Relaxed structures from a DFT study of RhCl(PF3) adsorbed on Rh(111) precovered with 2.0 CN per nm²

They can include metastable forms and reference structures, such as a clean host or a free molecule. Learned potentials proposed many of the starting structures, and made any amorphous part.

A slab (C2ClF3N2PRh65), relaxed in rev-vdW-DF2 with the first 32 atoms held:
74
Lattice="10.7803 0 0 -5.3901 9.336 0 0 0 25" pbc="T T F"
Rh 0 1.556 6
Rh 2.695 1.556 6
Rh 5.39 1.556 6
Rh 8.085 1.556 6
Rh -1.347 3.89 6
Rh 1.347 3.89 6
Rh 4.043 3.89 6
Rh 6.738 3.89 6
Rh -2.695 6.224 6
Rh 0 6.224 6
Rh 2.695 6.224 6
Rh 5.39 6.224 6
Rh -4.043 8.558 6
Rh -1.348 8.558 6
Rh 1.348 8.558 6
Rh 4.043 8.558 6
Rh 1.347 0.778 8.2
Rh 4.043 0.778 8.2
Rh 6.738 0.778 8.2
Rh 9.433 0.778 8.2
Rh 0 3.112 8.2
Rh 2.695 3.112 8.2
Rh 5.39 3.112 8.2
Rh 8.085 3.112 8.2
Rh -1.347 5.446 8.2
Rh 1.347 5.446 8.2
Rh 4.043 5.446 8.2
Rh 6.738 5.446 8.2
Rh -2.695 7.78 8.2
Rh 0 7.78 8.2
Rh 2.695 7.78 8.2
Rh 5.39 7.78 8.2
Rh 6.726 7.012 10.349
Rh 0.003 0.005 10.365
Rh 5.384 0.008 10.355
Rh 8.089 0.02 10.383
Rh 1.343 2.345 10.376
Rh 4.038 2.336 10.361
Rh 6.742 2.343 10.387
Rh 9.429 2.335 10.381
Rh 0.005 4.67 10.354
Rh 2.692 4.669 10.361
Rh 5.391 4.675 10.385
Rh 8.079 4.672 10.358
Rh -1.348 6.999 10.366
Rh 1.346 7.008 10.364
Rh 4.038 7.008 10.355
Rh -2.712 9.331 10.384
Rh 0.024 1.515 12.533
Rh 2.686 1.557 12.536
Rh 5.361 1.556 12.519
Rh -1.391 3.858 12.516
Rh 4.013 3.889 12.53
Rh -2.643 6.224 12.507
Rh 2.711 6.24 12.527
Rh -1.319 8.575 12.52
Rh 1.337 8.564 12.521
Rh 4.013 8.565 12.518
Rh 8.077 1.536 12.626
Rh 1.358 3.883 12.641
Rh 6.703 3.877 12.57
Rh 5.333 6.218 12.593
Rh 0.027 6.272 12.577
Rh -4.046 8.564 12.667
C 0 4.602 13.948
C 6.724 6.933 13.91
N -3.243 6.311 14.644
N -0.791 4.61 14.883
Cl 8.279 1.962 14.956
Rh 7.868 4.325 14.952
F 5.138 2.678 15.661
F 4.781 5.047 15.721
P 5.947 4.007 15.869
F 6.01 3.973 17.442

A slab (C2ClF3N2PRh65), relaxed in rev-vdW-DF2 with the first 32 atoms held:
74
Lattice="10.7803 0 0 -5.3901 9.336 0 0 0 25" pbc="T T F"
Rh 0 1.556 6
Rh 2.695 1.556 6
Rh 5.39 1.556 6
Rh 8.085 1.556 6
Rh -1.347 3.89 6
Rh 1.347 3.89 6
Rh 4.043 3.89 6
Rh 6.738 3.89 6
Rh -2.695 6.224 6
Rh 0 6.224 6
Rh 2.695 6.224 6
Rh 5.39 6.224 6
Rh -4.043 8.558 6
Rh -1.348 8.558 6
Rh 1.348 8.558 6
Rh 4.043 8.558 6
Rh 1.347 0.778 8.2
Rh 4.043 0.778 8.2
Rh 6.738 0.778 8.2
Rh 9.433 0.778 8.2
Rh 0 3.112 8.2
Rh 2.695 3.112 8.2
Rh 5.39 3.112 8.2
Rh 8.085 3.112 8.2
Rh -1.347 5.446 8.2
Rh 1.347 5.446 8.2
Rh 4.043 5.446 8.2
Rh 6.738 5.446 8.2
Rh -2.695 7.78 8.2
Rh 0 7.78 8.2
Rh 2.695 7.78 8.2
Rh 5.39 7.78 8.2
Rh 0.003 0.007 10.354
Rh 2.696 -0.001 10.377
Rh 8.065 0.028 10.391
Rh 1.342 2.339 10.367
Rh 4.041 2.331 10.362
Rh 6.729 2.34 10.398
Rh 9.421 2.335 10.372
Rh -2.696 4.676 10.36
Rh 0.003 4.673 10.354
Rh 2.696 4.671 10.354
Rh 5.392 4.663 10.373
Rh -4.043 7.004 10.351
Rh -1.345 7.006 10.364
Rh 1.338 7.009 10.361
Rh 4.03 7.008 10.352
Rh -0.022 9.333 10.394
Rh 0.006 1.53 12.518
Rh 2.685 1.566 12.534
Rh 5.352 1.55 12.537
Rh -1.388 3.868 12.51
Rh 4.029 3.892 12.526
Rh -2.77 6.212 12.507
Rh 2.709 6.244 12.516
Rh 5.34 6.24 12.512
Rh -4.091 8.581 12.522
Rh 1.347 8.557 12.529
Rh 4.033 8.556 12.518
Rh 8.068 1.551 12.634
Rh 1.388 3.87 12.605
Rh 6.707 3.921 12.591
Rh 0.037 6.234 12.579
Rh -1.352 8.553 12.688
C 0.069 4.543 13.926
C -1.965 7.417 14.161
N -2.416 6.532 14.852
Cl 8.143 2.12 14.961
N -0.553 4.472 14.981
Rh 8.17 4.495 14.998
F 5.229 5.855 15.523
F 5.078 3.455 15.661
P 6.143 4.602 15.798
F 6.148 4.693 17.371
